Relaxed surfaces of PtSnSb (P2/m)

Miller indices refer to the conventional cell with roughly a = 5.4 Å, b = 3.9 Å, c = 6.7 Å, beta = 91.8°. A slab's termination, or an adsorbate's site, needn't be the most stable one. Unless it was free, the lattice is the bulk crystal's, which may come from another functional.

A (110) slab with O added as an adsorbate (1 O, 6 Pt, 6 Sb and 6 Sn atoms), relaxed in r2SCAN with the first 10 atoms held:
19
Lattice="6.6545 0 0 0.1542 6.7061 0 0 0 21.9881" pbc="T T F"
Sb 1.05 4.22 5.866
Sn 2.418 0.899 6.237
Pt 3.375 3.274 6.683
Pt 0.216 6.57 6.702
Sb 5.86 2.38 7.117
Sn 4.44 5.649 7.167
Sn 2.417 3.263 9.128
Sb 1.019 6.599 9.172
Pt 6.654 2.312 9.744
Pt 3.404 5.665 9.744
Sn 4.239 1.383 10.351
Sb 5.76 4.72 10.359
Sb 0.886 2.232 12.344
Sn 2.381 5.702 12.304
Pt 3.385 1.387 12.819
Pt 6.611 4.699 12.798
Sb 5.717 0.366 13.616
Sn 4.534 3.519 13.952
O 3.163 4.947 13.974

A (110) slab with O added as an adsorbate (1 O, 6 Pt, 6 Sb and 6 Sn atoms), relaxed in r2SCAN with the first 10 atoms held:
19
Lattice="6.6545 0 0 0.1542 6.7061 0 0 0 21.9881" pbc="T T F"
Sb 1.05 4.22 5.866
Sn 2.418 0.899 6.237
Pt 3.375 3.274 6.683
Pt 0.216 6.57 6.702
Sb 5.86 2.38 7.117
Sn 4.44 5.649 7.167
Sn 2.417 3.263 9.128
Sb 1.019 6.599 9.172
Pt 6.654 2.312 9.744
Pt 3.404 5.665 9.744
Sb 5.786 4.747 10.321
Sn 4.231 1.379 10.389
Sn 2.441 5.683 12.219
Sb 1.061 2.451 12.254
Pt 6.685 4.892 12.778
Pt 3.322 1.269 12.911
Sn 4.78 3.289 13.685
O 6.425 1.864 13.771
Sb 5.356 0.097 14.066

A (110) slab with OH added as an adsorbate (1 H, 1 O, 6 Pt, 6 Sb and 6 Sn atoms), relaxed in r2SCAN with the first 10 atoms held:
20
Lattice="6.6545 0 0 0.1542 6.7061 0 0 0 21.9881" pbc="T T F"
Sb 1.05 4.22 5.866
Sn 2.418 0.899 6.237
Pt 3.375 3.274 6.683
Pt 0.216 6.57 6.702
Sb 5.86 2.38 7.117
Sn 4.44 5.649 7.167
Sn 2.417 3.263 9.128
Sb 1.019 6.599 9.172
Pt 6.654 2.312 9.744
Pt 3.404 5.665 9.744
Sn 4.239 1.361 10.318
Sb 5.788 4.732 10.319
Sn 2.462 5.446 12.304
Sb 0.823 2.06 12.359
Pt 3.313 1.164 12.761
Pt 6.625 4.571 12.754
Sn 4.314 3.49 13.549
Sb 5.63 0.199 13.592
O 4.302 3.568 15.534
H 3.754 2.894 15.95

A (110) slab with OH added as an adsorbate (1 H, 1 O, 6 Pt, 6 Sb and 6 Sn atoms), relaxed in r2SCAN with the first 10 atoms held:
20
Lattice="6.6545 0 0 0.1542 6.7061 0 0 0 21.9881" pbc="T T F"
Sb 1.05 4.22 5.866
Sn 2.418 0.899 6.237
Pt 3.375 3.274 6.683
Pt 0.216 6.57 6.702
Sb 5.86 2.38 7.117
Sn 4.44 5.649 7.167
Sn 2.417 3.263 9.128
Sb 1.019 6.599 9.172
Pt 6.654 2.312 9.744
Pt 3.404 5.665 9.744
Sn 4.244 1.379 10.339
Sb 5.767 4.719 10.355
Sb 0.891 2.255 12.328
Sn 2.354 5.741 12.296
Pt 3.367 1.364 12.811
Pt 6.616 4.73 12.82
Sb 5.715 0.386 13.639
Sn 4.652 3.397 13.889
O 3.115 4.854 14.176
H 2.316 4.448 14.544

A (110) slab (6 Pt, 6 Sb and 6 Sn atoms), relaxed in r2SCAN with the first 10 atoms held:
18
Lattice="6.6545 0 0 0.1542 6.7061 0 0 0 21.9881" pbc="T T F"
Sb 1.05 4.22 5.866
Sn 2.418 0.899 6.237
Pt 3.375 3.274 6.683
Pt 0.216 6.57 6.702
Sb 5.86 2.38 7.117
Sn 4.44 5.649 7.167
Sn 2.417 3.263 9.128
Sb 1.019 6.599 9.172
Pt 6.654 2.312 9.744
Pt 3.404 5.665 9.744
Sb 5.788 4.732 10.317
Sn 4.23 1.368 10.363
Sn 2.353 5.674 12.315
Sb 0.778 2.234 12.371
Pt 3.264 1.341 12.806
Pt 6.578 4.751 12.792
Sn 4.218 3.72 13.248
Sb 5.585 0.399 13.632
